Relaxed structures: Fd-3m Ge(111) on Pnma YCuS2(001)

4 cells of Ge(111) on 1 of YCuS2(001), with [10-1] along [010]; the film is strained by −1.8% and −3.3% in the plane and +1.6% along its normal. The learned potential PET-MAD placed the film on the substrate, for up to three pairs of terminations. DFT then relaxed up to 6 Å on each side of the interface, with the rest of the substrate held and the rest of the film rigid, and the same atoms of each slab alone.

The interface (Cu12Ge56H4S24Y12), relaxed in r2SCAN+rVV10:
108
Lattice="3.9301 0 0 0 13.3977 0 0 0 56" pbc="T T F"
Cu 2.939 6.168 6.605
S 2.943 3.986 6.902
S 0.977 7.311 6.995
Y 0.978 4.747 8.416
Y 2.943 8.264 8.678
Cu 0.983 0.521 9.744
S 0.977 9.412 10.039
S 2.945 6.092 10.136
S 2.948 12.848 10.118
S 0.981 2.71 10.187
Cu 0.977 7.266 10.93
Y 0.982 11.582 11.663
Y 2.946 1.8 11.751
Cu 2.948 6.092 12.475
S 0.983 0.514 13.248
S 2.948 10.664 13.195
S 2.948 3.965 13.327
S 0.983 7.213 13.273
Cu 2.948 12.78 14.052
Y 0.983 4.905 14.846
Y 2.948 8.492 14.79
Cu 0.983 0.618 15.584
S 0.983 9.433 16.309
S 0.983 2.734 16.441
S 2.948 6.185 16.362
S 2.948 12.884 16.388
Cu 0.983 7.317 17.166
Y 0.983 11.604 17.904
Y 2.948 1.793 17.961
Cu 2.948 6.081 18.699
S 2.948 10.664 19.424
S 0.983 0.514 19.477
S 0.983 7.213 19.503
S 2.948 3.965 19.556
Cu 2.949 12.802 20.191
Y 0.985 4.987 21.106
Y 2.947 8.393 21.056
Cu 0.952 0.681 21.78
S 2.921 12.983 22.513
S 0.951 2.786 22.653
S 2.955 6.126 22.69
S 0.983 9.112 22.667
Y 0.955 11.479 23.709
Cu 1.016 6.981 23.904
Y 2.916 1.934 24.128
S 2.927 10.474 25.234
S 0.937 0.364 25.353
Cu 2.886 12.66 25.869
Ge 1.038 6.729 26.414
Ge 3.011 3.345 26.824
Ge 3.01 10.037 27.509
Ge 3.004 5.705 27.563
Ge 1.096 0.225 27.772
Ge 1.044 8.713 27.928
Ge 1.047 2.608 28.095
Ge 3.074 12.294 28.344
Ge 2.995 5.695 30.174
Ge 1.029 8.95 30.415
Ge 1.036 2.446 30.517
Ge 2.985 12.423 30.732
Ge 1.03 4.712 31.27
Ge 2.994 7.86 31.292
Ge 3 1.331 31.356
Ge 1.022 11.194 31.354
Ge 2.997 1.248 33.767
Ge 1.032 4.597 33.767
Ge 2.997 7.947 33.767
Ge 1.032 11.296 33.767
Ge 1.032 0.142 34.635
Ge 2.997 3.492 34.635
Ge 1.032 6.841 34.635
Ge 2.997 10.191 34.635
Ge 1.032 0.131 37.085
Ge 2.997 3.481 37.085
Ge 1.032 6.83 37.085
Ge 2.997 10.18 37.085
Ge 1.032 2.375 37.952
Ge 2.997 5.725 37.952
Ge 1.032 9.074 37.952
Ge 2.997 12.423 37.952
Ge 1.032 2.364 40.402
Ge 2.997 5.714 40.402
Ge 1.032 9.063 40.402
Ge 2.997 12.412 40.402
Ge 2.997 1.259 41.27
Ge 1.032 4.608 41.27
Ge 2.997 7.958 41.27
Ge 1.032 11.307 41.27
Ge 2.997 1.262 43.717
Ge 1.032 4.611 43.717
Ge 2.997 7.961 43.717
Ge 1.032 11.31 43.717
Ge 1.032 0.158 44.585
Ge 2.997 3.507 44.585
Ge 1.032 6.857 44.585
Ge 2.997 10.206 44.585
Ge 1.032 0.15 47.027
Ge 2.997 3.499 47.027
Ge 1.032 6.849 47.027
Ge 2.997 10.198 47.027
Ge 1.032 2.396 47.856
Ge 2.997 5.745 47.856
Ge 1.032 9.095 47.856
Ge 2.997 12.444 47.856
H 1.032 2.396 49.397
H 2.998 5.745 49.397
H 1.032 9.095 49.397
H 2.998 12.444 49.397

The strained slab of Fd-3m Ge(111) alone (Ge56H4), relaxed in r2SCAN+rVV10:
60
Lattice="3.9301 0 0 0 13.3977 0 0 0 35.84" pbc="T T F"
Ge 1.045 1.218 6.378
Ge 1.045 7.917 6.378
Ge 3.01 0.091 7.195
Ge 3.01 6.79 7.195
Ge 1.045 3.083 8.003
Ge 3.01 4.531 7.969
Ge 1.045 9.782 8.003
Ge 3.01 11.23 7.97
Ge 1.045 2.351 10.342
Ge 3.01 5.581 10.294
Ge 1.045 9.049 10.342
Ge 3.01 12.28 10.294
Ge 3.01 1.187 11.123
Ge 3.01 7.886 11.123
Ge 1.045 4.56 11.259
Ge 1.045 11.259 11.259
Ge 3.009 1.25 13.641
Ge 1.044 4.599 13.641
Ge 3.009 7.948 13.641
Ge 1.044 11.298 13.641
Ge 1.044 0.144 14.508
Ge 3.009 3.493 14.508
Ge 1.044 6.843 14.508
Ge 3.009 10.192 14.508
Ge 1.044 0.133 16.958
Ge 3.009 3.482 16.958
Ge 1.044 6.832 16.958
Ge 3.009 10.181 16.958
Ge 1.044 2.377 17.825
Ge 3.009 5.726 17.825
Ge 1.044 9.076 17.825
Ge 3.009 12.425 17.825
Ge 1.044 2.366 20.275
Ge 3.009 5.715 20.275
Ge 1.044 9.065 20.275
Ge 3.009 12.414 20.275
Ge 3.009 1.261 21.143
Ge 1.044 4.61 21.143
Ge 3.009 7.959 21.143
Ge 1.044 11.309 21.143
Ge 3.01 1.264 23.59
Ge 1.045 4.613 23.59
Ge 3.01 7.962 23.59
Ge 1.045 11.312 23.59
Ge 1.044 0.16 24.458
Ge 3.009 3.509 24.458
Ge 1.044 6.858 24.458
Ge 3.009 10.208 24.458
Ge 1.044 0.152 26.9
Ge 3.009 3.501 26.9
Ge 1.044 6.851 26.9
Ge 3.009 10.2 26.9
Ge 1.044 2.398 27.73
Ge 3.009 5.747 27.73
Ge 1.044 9.096 27.73
Ge 3.009 12.446 27.73
H 1.045 2.398 29.27
H 3.01 5.747 29.27
H 1.045 9.097 29.27
H 3.01 12.446 29.27
